Relaxed structures from a DFT study of CH2N adsorbed on Pt(111)

They can include metastable forms and reference structures, such as a clean host or a free molecule. Learned potentials proposed many of the starting structures, and made any amorphous part.

A slab (CH2NPt76), relaxed in rev-vdW-DF2 with the first 38 atoms held:
80
Lattice="12.1874 0 0 -6.0937 10.5546 0 0 0 22.5" pbc="T T F"
Pt 0 0 6
Pt 4.811 0.555 6
Pt 9.622 1.111 6
Pt 2.245 1.667 6
Pt 7.056 2.222 6
Pt -0.321 2.777 6
Pt 4.49 3.333 6
Pt 9.301 3.889 6
Pt 1.924 4.444 6
Pt 6.735 5 6
Pt -0.641 5.555 6
Pt 4.169 6.111 6
Pt -3.207 6.666 6
Pt 1.604 7.222 6
Pt 6.414 7.777 6
Pt -0.962 8.333 6
Pt 3.849 8.888 6
Pt -3.528 9.444 6
Pt 1.283 9.999 6
Pt 3.207 0.37 8.283
Pt 8.018 0.926 8.283
Pt 0.641 1.481 8.283
Pt 5.452 2.037 8.283
Pt 10.263 2.592 8.283
Pt 2.886 3.148 8.283
Pt 7.697 3.703 8.283
Pt 0.321 4.259 8.283
Pt 5.132 4.814 8.283
Pt -2.245 5.37 8.283
Pt 2.566 5.925 8.283
Pt 7.377 6.481 8.283
Pt 0 7.036 8.283
Pt 4.811 7.592 8.283
Pt -2.566 8.147 8.283
Pt 2.245 8.703 8.283
Pt -5.132 9.258 8.283
Pt -0.321 9.814 8.283
Pt 4.49 10.369 8.283
Pt 1.608 0.186 10.532
Pt 11.225 1.302 10.533
Pt 1.29 2.968 10.536
Pt -1.287 4.072 10.53
Pt 8.337 5.183 10.533
Pt 0.965 5.745 10.531
Pt 5.766 6.292 10.534
Pt -1.607 6.859 10.531
Pt 3.202 7.409 10.534
Pt -4.169 7.966 10.536
Pt 0.637 8.526 10.537
Pt 5.447 9.077 10.533
Pt 2.881 10.195 10.535
Pt 6.409 0.752 10.57
Pt 3.866 1.851 10.575
Pt 8.637 2.411 10.579
Pt 6.09 3.505 10.578
Pt 3.542 4.612 10.59
Pt -1.917 9.653 10.58
Pt 0.002 0.011 12.829
Pt 9.678 1.116 12.839
Pt 2.207 1.671 12.805
Pt -0.318 2.8 12.839
Pt 9.345 3.926 12.842
Pt 1.858 4.496 12.843
Pt 6.752 5.053 12.804
Pt -0.651 5.566 12.828
Pt 4.15 6.202 12.843
Pt -3.211 6.676 12.834
Pt 1.596 7.239 12.842
Pt 6.402 7.804 12.83
Pt -0.966 8.29 12.837
Pt 3.855 8.921 12.836
Pt -3.564 9.422 12.838
Pt 1.31 9.979 12.817
Pt 4.757 0.42 12.921
Pt 7.214 2.249 12.92
Pt 4.375 3.5 12.93
N 5.505 1.98 13.934
C 4.922 2.762 14.889
H 4.058 2.35 15.42
H 5.563 3.471 15.422

A slab (CH2NPt76), relaxed in rev-vdW-DF2 with the first 38 atoms held:
80
Lattice="12.1874 0 0 -6.0937 10.5546 0 0 0 22.5" pbc="T T F"
Pt 0 0 6
Pt 4.811 0.555 6
Pt 9.622 1.111 6
Pt 2.245 1.667 6
Pt 7.056 2.222 6
Pt -0.321 2.777 6
Pt 4.49 3.333 6
Pt 9.301 3.889 6
Pt 1.924 4.444 6
Pt 6.735 5 6
Pt -0.641 5.555 6
Pt 4.169 6.111 6
Pt -3.207 6.666 6
Pt 1.604 7.222 6
Pt 6.414 7.777 6
Pt -0.962 8.333 6
Pt 3.849 8.888 6
Pt -3.528 9.444 6
Pt 1.283 9.999 6
Pt 3.207 0.37 8.283
Pt 8.018 0.926 8.283
Pt 0.641 1.481 8.283
Pt 5.452 2.037 8.283
Pt 10.263 2.592 8.283
Pt 2.886 3.148 8.283
Pt 7.697 3.703 8.283
Pt 0.321 4.259 8.283
Pt 5.132 4.814 8.283
Pt -2.245 5.37 8.283
Pt 2.566 5.925 8.283
Pt 7.377 6.481 8.283
Pt 0 7.036 8.283
Pt 4.811 7.592 8.283
Pt -2.566 8.147 8.283
Pt 2.245 8.703 8.283
Pt -5.132 9.258 8.283
Pt -0.321 9.814 8.283
Pt 4.49 10.369 8.283
Pt 6.417 0.737 10.535
Pt 8.664 2.402 10.539
Pt 6.091 3.511 10.532
Pt 8.341 5.178 10.535
Pt 5.767 6.285 10.538
Pt -1.603 6.847 10.523
Pt 3.212 7.404 10.54
Pt -4.169 7.958 10.534
Pt 0.646 8.514 10.535
Pt 5.46 9.073 10.532
Pt -1.921 9.624 10.54
Pt 2.9 10.186 10.541
Pt 1.615 0.193 10.556
Pt 11.241 1.318 10.583
Pt 3.841 1.845 10.556
Pt 1.29 2.957 10.57
Pt -1.272 4.058 10.56
Pt 3.505 4.625 10.585
Pt 0.973 5.727 10.559
Pt 4.859 0.538 12.837
Pt 9.629 1.107 12.843
Pt 7.078 2.214 12.835
Pt 4.537 3.325 12.825
Pt 9.284 3.897 12.831
Pt 6.744 4.998 12.835
Pt -0.672 5.604 12.802
Pt 4.186 6.111 12.844
Pt -3.211 6.661 12.835
Pt 1.613 7.253 12.829
Pt 6.425 7.758 12.83
Pt -0.95 8.337 12.832
Pt 3.86 8.883 12.833
Pt -3.515 9.401 12.835
Pt 1.302 10.003 12.832
Pt 6.097 10.513 12.824
Pt 2.332 1.56 12.922
Pt 1.953 4.473 12.948
Pt -0.343 2.762 12.951
N 1.025 3.325 14.32
C 1.787 2.306 14.857
H 1.215 1.524 15.376
H 2.7 2.633 15.373

A slab (CH2NPt76), relaxed in rev-vdW-DF2 with the first 38 atoms held:
80
Lattice="12.1874 0 0 -6.0937 10.5546 0 0 0 22.5" pbc="T T F"
Pt 0 0 6
Pt 4.811 0.555 6
Pt 9.622 1.111 6
Pt 2.245 1.667 6
Pt 7.056 2.222 6
Pt -0.321 2.777 6
Pt 4.49 3.333 6
Pt 9.301 3.889 6
Pt 1.924 4.444 6
Pt 6.735 5 6
Pt -0.641 5.555 6
Pt 4.169 6.111 6
Pt -3.207 6.666 6
Pt 1.604 7.222 6
Pt 6.414 7.777 6
Pt -0.962 8.333 6
Pt 3.849 8.888 6
Pt -3.528 9.444 6
Pt 1.283 9.999 6
Pt 3.207 0.37 8.283
Pt 8.018 0.926 8.283
Pt 0.641 1.481 8.283
Pt 5.452 2.037 8.283
Pt 10.263 2.592 8.283
Pt 2.886 3.148 8.283
Pt 7.697 3.703 8.283
Pt 0.321 4.259 8.283
Pt 5.132 4.814 8.283
Pt -2.245 5.37 8.283
Pt 2.566 5.925 8.283
Pt 7.377 6.481 8.283
Pt 0 7.036 8.283
Pt 4.811 7.592 8.283
Pt -2.566 8.147 8.283
Pt 2.245 8.703 8.283
Pt -5.132 9.258 8.283
Pt -0.321 9.814 8.283
Pt 4.49 10.369 8.283
Pt 1.605 0.164 10.54
Pt 6.418 0.742 10.536
Pt 11.226 1.292 10.541
Pt 3.843 1.841 10.538
Pt 1.281 2.955 10.538
Pt 6.091 3.507 10.533
Pt 3.529 4.624 10.538
Pt 0.972 5.739 10.523
Pt 5.771 6.298 10.532
Pt 3.209 7.412 10.533
Pt 0.643 8.518 10.54
Pt 5.459 9.071 10.535
Pt -1.926 9.62 10.541
Pt 2.886 10.201 10.539
Pt 8.679 2.446 10.615
Pt -1.287 4.071 10.557
Pt 8.341 5.181 10.551
Pt -1.607 6.843 10.555
Pt -4.143 7.922 10.613
Pt 12.181 0.007 12.842
Pt 4.798 0.549 12.835
Pt 9.622 1.094 12.85
Pt 2.242 1.662 12.836
Pt 7.012 2.195 12.843
Pt -0.308 2.764 12.83
Pt 4.462 3.323 12.834
Pt 1.94 4.432 12.838
Pt 6.65 4.99 12.791
Pt -0.542 5.567 12.788
Pt 4.147 6.123 12.833
Pt 1.619 7.236 12.837
Pt 6.363 7.803 12.844
Pt -0.955 8.345 12.825
Pt 3.834 8.898 12.832
Pt 1.281 10.002 12.837
Pt 9.252 3.833 12.946
Pt -3.272 6.714 12.938
Pt -3.541 9.466 12.851
N -2.873 5.303 14.314
C -2.735 5.32 15.581
H 9.625 4.386 16.128
H -2.783 6.27 16.125
